Relaxed structures from a DFT study of atomic Ni adsorbed on Al/Ni-terminated NiAl(110) precovered with 2.1 I per nm²

They can include metastable forms and reference structures, such as a clean host or a free molecule. Learned potentials proposed many of the starting structures, and made any amorphous part.

A slab (Al32I2Ni33), relaxed in rev-vdW-DF2 with the first 32 atoms held:
67
Lattice="9.9787 0 0 -3.3262 9.408 0 0 0 22.5" pbc="T T F"
Ni 0 0 6
Al 2.495 0 6
Ni 4.989 0 6
Al 7.484 0 6
Al -0.832 2.352 6
Ni 1.663 2.352 6
Al 4.158 2.352 6
Ni 6.652 2.352 6
Ni -1.663 4.704 6
Al 0.832 4.704 6
Ni 3.326 4.704 6
Al 5.821 4.704 6
Al -2.495 7.056 6
Ni 0 7.056 6
Al 2.495 7.056 6
Ni 4.989 7.056 6
Al 0.832 1.176 8.037
Ni 3.326 1.176 8.037
Al 5.821 1.176 8.037
Ni 8.316 1.176 8.037
Ni 0 3.528 8.037
Al 2.495 3.528 8.037
Ni 4.989 3.528 8.037
Al 7.484 3.528 8.037
Al -0.832 5.88 8.037
Ni 1.663 5.88 8.037
Al 4.158 5.88 8.037
Ni 6.653 5.88 8.037
Ni -1.663 8.232 8.037
Al 0.832 8.232 8.037
Ni 3.326 8.232 8.037
Al 5.821 8.232 8.037
Ni 0 0 10.025
Ni 4.989 0 10.025
Al 7.485 0.019 10.032
Ni 1.644 2.336 10.045
Ni 3.326 4.704 10.041
Ni 5.009 7.072 10.045
Al -0.833 9.389 10.032
Al -0.83 2.352 10.066
Al 4.167 2.35 10.073
Ni 6.632 2.372 10.059
Ni -1.663 4.704 10.067
Al 0.834 4.694 10.067
Al 5.818 4.714 10.067
Ni 0.021 7.036 10.059
Al 2.485 7.058 10.073
Al 7.482 7.056 10.066
Ni 3.305 1.093 11.964
Ni 8.3 1.158 11.985
Al 2.527 3.403 12.046
Ni -0.018 3.518 12.042
Ni 6.671 5.89 12.042
Al 4.126 6.005 12.046
Ni -1.647 8.25 11.985
Ni 3.347 8.315 11.964
Ni 5.002 3.547 12.054
Al 7.517 3.48 12.1
Al -0.864 5.928 12.1
Ni 1.651 5.861 12.054
Al 0.814 1.143 12.165
Al 5.8 1.175 12.163
Al 0.852 8.233 12.163
Al 5.839 8.265 12.165
Ni 3.327 4.703 13.792
I 0.918 4.629 14.456
I 5.736 4.778 14.456

A slab (Al32I2Ni33), relaxed in rev-vdW-DF2 with the first 32 atoms held:
67
Lattice="9.9787 0 0 -3.3262 9.408 0 0 0 22.5" pbc="T T F"
Ni 0 0 6
Al 2.495 0 6
Ni 4.989 0 6
Al 7.484 0 6
Al -0.832 2.352 6
Ni 1.663 2.352 6
Al 4.158 2.352 6
Ni 6.652 2.352 6
Ni -1.663 4.704 6
Al 0.832 4.704 6
Ni 3.326 4.704 6
Al 5.821 4.704 6
Al -2.495 7.056 6
Ni 0 7.056 6
Al 2.495 7.056 6
Ni 4.989 7.056 6
Al 0.832 1.176 8.037
Ni 3.326 1.176 8.037
Al 5.821 1.176 8.037
Ni 8.316 1.176 8.037
Ni 0 3.528 8.037
Al 2.495 3.528 8.037
Ni 4.989 3.528 8.037
Al 7.484 3.528 8.037
Al -0.832 5.88 8.037
Ni 1.663 5.88 8.037
Al 4.158 5.88 8.037
Ni 6.653 5.88 8.037
Ni -1.663 8.232 8.037
Al 0.832 8.232 8.037
Ni 3.326 8.232 8.037
Al 5.821 8.232 8.037
Ni 1.684 2.351 10.025
Al 4.168 2.361 10.023
Ni 3.314 4.698 10.042
Al 5.815 4.686 10.023
Ni 8.312 4.695 10.029
Ni 0.006 7.048 10.035
Al -0.82 2.339 10.062
Ni 6.677 2.334 10.053
Al 0.834 4.694 10.055
Al 2.505 7.049 10.072
Al -2.466 7.063 10.087
Ni 4.99 7.054 10.053
Ni -3.313 9.399 10.089
Al -0.832 9.385 10.087
Ni 1.695 9.407 10.051
Al 4.181 9.404 10.051
Ni 3.366 1.245 11.946
Ni 6.602 5.8 11.944
Ni 8.343 1.179 12.021
Ni 0.014 3.503 11.986
Ni 4.995 3.527 11.972
Ni 1.702 5.82 12.009
Ni 3.366 8.232 12.008
Al 0.872 1.205 12.123
Al 5.795 1.226 12.121
Al -0.876 5.804 12.101
Al 5.883 8.156 12.1
Ni -1.659 8.252 12.147
Al 0.881 8.278 12.079
Al 2.504 3.527 12.196
Al 7.489 3.516 12.168
Al 4.149 5.843 12.157
Ni 0.362 6.801 13.74
I 4.293 9.317 14.274
I -1.369 8.149 14.831

A slab (Al32I2Ni33), relaxed in rev-vdW-DF2 with the first 32 atoms held:
67
Lattice="9.9787 0 0 -3.3262 9.408 0 0 0 22.5" pbc="T T F"
Ni 0 0 6
Al 2.495 0 6
Ni 4.989 0 6
Al 7.484 0 6
Al -0.832 2.352 6
Ni 1.663 2.352 6
Al 4.158 2.352 6
Ni 6.652 2.352 6
Ni -1.663 4.704 6
Al 0.832 4.704 6
Ni 3.326 4.704 6
Al 5.821 4.704 6
Al -2.495 7.056 6
Ni 0 7.056 6
Al 2.495 7.056 6
Ni 4.989 7.056 6
Al 0.832 1.176 8.037
Ni 3.326 1.176 8.037
Al 5.821 1.176 8.037
Ni 8.316 1.176 8.037
Ni 0 3.528 8.037
Al 2.495 3.528 8.037
Ni 4.989 3.528 8.037
Al 7.484 3.528 8.037
Al -0.832 5.88 8.037
Ni 1.663 5.88 8.037
Al 4.158 5.88 8.037
Ni 6.653 5.88 8.037
Ni -1.663 8.232 8.037
Al 0.832 8.232 8.037
Ni 3.326 8.232 8.037
Al 5.821 8.232 8.037
Ni 5.001 0.016 10.042
Al 7.492 0.009 10.04
Ni 6.651 2.348 10.023
Ni 1.661 2.364 10.049
Al 4.164 2.362 10.039
Ni 8.285 4.661 10.02
Ni 0.012 7.072 10.031
Ni 5.002 7.058 10.049
Al -0.822 2.338 10.062
Al 0.833 4.7 10.065
Ni 3.293 4.723 10.069
Al 5.805 4.708 10.062
Al 2.49 7.062 10.08
Al 7.481 7.056 10.065
Ni -3.297 9.383 10.069
Al -0.823 9.405 10.08
Al -0.891 5.794 11.922
Ni 3.356 1.226 11.977
Ni 8.32 1.166 11.985
Ni -0.01 3.472 12.028
Ni 4.979 3.527 11.984
Ni 6.604 5.853 12.028
Ni 3.364 8.276 11.977
Al 0.852 1.165 12.137
Al 2.539 3.507 12.129
Ni 1.644 5.921 12.074
Al 4.141 5.895 12.136
Ni -1.618 8.226 12.074
Al 5.787 8.266 12.129
Al 5.837 1.199 12.194
Al 7.451 3.481 12.15
Al 0.894 8.32 12.155
Ni -0.124 6.879 13.735
I 0.939 4.676 14.448
I 7.423 7.147 14.448

A slab (Al32I2Ni33), relaxed in rev-vdW-DF2 with the first 32 atoms held:
67
Lattice="9.9787 0 0 -3.3262 9.408 0 0 0 22.5" pbc="T T F"
Ni 0 0 6
Al 2.495 0 6
Ni 4.989 0 6
Al 7.484 0 6
Al -0.832 2.352 6
Ni 1.663 2.352 6
Al 4.158 2.352 6
Ni 6.652 2.352 6
Ni -1.663 4.704 6
Al 0.832 4.704 6
Ni 3.326 4.704 6
Al 5.821 4.704 6
Al -2.495 7.056 6
Ni 0 7.056 6
Al 2.495 7.056 6
Ni 4.989 7.056 6
Al 0.832 1.176 8.037
Ni 3.326 1.176 8.037
Al 5.821 1.176 8.037
Ni 8.316 1.176 8.037
Ni 0 3.528 8.037
Al 2.495 3.528 8.037
Ni 4.989 3.528 8.037
Al 7.484 3.528 8.037
Al -0.832 5.88 8.037
Ni 1.663 5.88 8.037
Al 4.158 5.88 8.037
Ni 6.653 5.88 8.037
Ni -1.663 8.232 8.037
Al 0.832 8.232 8.037
Ni 3.326 8.232 8.037
Al 5.821 8.232 8.037
Ni 0.013 0.006 10.041
Ni 4.993 0.009 10.03
Al 7.49 0.018 10.022
Al 9.137 2.343 10.022
Ni 1.643 2.353 10.025
Ni -0.006 7.063 10.035
Al 2.493 0.009 10.056
Al 4.147 2.365 10.063
Ni 6.628 2.37 10.053
Al 0.832 4.727 10.087
Ni 3.312 4.713 10.089
Al 5.797 4.709 10.051
Ni 8.284 4.705 10.052
Al 2.466 7.049 10.086
Ni 4.988 7.059 10.052
Al 7.473 7.063 10.072
Ni -0.04 3.459 11.946
Ni 3.377 8.313 11.944
Ni 3.313 1.201 11.987
Ni 8.311 1.177 11.971
Ni 4.963 3.525 12.022
Ni 6.612 5.878 12.009
Ni -1.702 8.291 12.009
Al 2.454 3.498 12.123
Al 7.51 3.479 12.121
Al -0.882 5.835 12.08
Ni 1.659 5.86 12.144
Al 4.094 5.957 12.099
Al 0.876 8.308 12.101
Al 0.823 1.176 12.196
Al 5.816 1.189 12.168
Al 5.83 8.269 12.156
Ni -0.362 7.312 13.741
I 5.675 4.805 14.276
I 1.37 5.96 14.827

A slab (Al32I2Ni33), relaxed in rev-vdW-DF2 with the first 32 atoms held:
67
Lattice="9.9787 0 0 -3.3262 9.408 0 0 0 22.5" pbc="T T F"
Ni 0 0 6
Al 2.495 0 6
Ni 4.989 0 6
Al 7.484 0 6
Al -0.832 2.352 6
Ni 1.663 2.352 6
Al 4.158 2.352 6
Ni 6.652 2.352 6
Ni -1.663 4.704 6
Al 0.832 4.704 6
Ni 3.326 4.704 6
Al 5.821 4.704 6
Al -2.495 7.056 6
Ni 0 7.056 6
Al 2.495 7.056 6
Ni 4.989 7.056 6
Al 0.832 1.176 8.037
Ni 3.326 1.176 8.037
Al 5.821 1.176 8.037
Ni 8.316 1.176 8.037
Ni 0 3.528 8.037
Al 2.495 3.528 8.037
Ni 4.989 3.528 8.037
Al 7.484 3.528 8.037
Al -0.832 5.88 8.037
Ni 1.663 5.88 8.037
Al 4.158 5.88 8.037
Ni 6.653 5.88 8.037
Ni -1.663 8.232 8.037
Al 0.832 8.232 8.037
Ni 3.326 8.232 8.037
Al 5.821 8.232 8.037
Ni 0.013 0.007 10.043
Al 2.506 0.029 10.016
Ni 4.994 0.015 10.019
Al 4.15 2.348 10.02
Ni 6.642 2.32 10.01
Al 5.796 4.672 10.006
Al 4.167 9.398 10.04
Al -0.837 2.367 10.065
Ni 1.64 2.388 10.053
Ni -1.653 4.729 10.084
Al 0.81 4.722 10.057
Ni 3.289 4.714 10.065
Ni 4.992 7.042 10.098
Ni -0.005 7.057 10.075
Al 2.488 7.059 10.073
Al 7.472 7.075 10.095
Ni 4.956 3.481 11.949
Ni 6.546 5.699 11.944
Ni 3.346 1.202 11.966
Ni 8.302 1.16 11.966
Ni -0.019 3.546 12.021
Ni 1.651 5.893 12.017
Ni 3.348 8.257 11.969
Ni -1.551 8.399 12.004
Al 2.532 3.495 12.121
Al 7.455 3.467 12.115
Al 0.868 8.275 12.148
Al 0.821 1.205 12.167
Al 5.827 1.171 12.186
Al 4.127 5.882 12.245
Al -0.971 6.005 12.175
Al 5.844 8.264 12.164
Ni 7.276 7.115 13.658
I 0.656 4.842 14.269
I 5.305 6.361 14.949
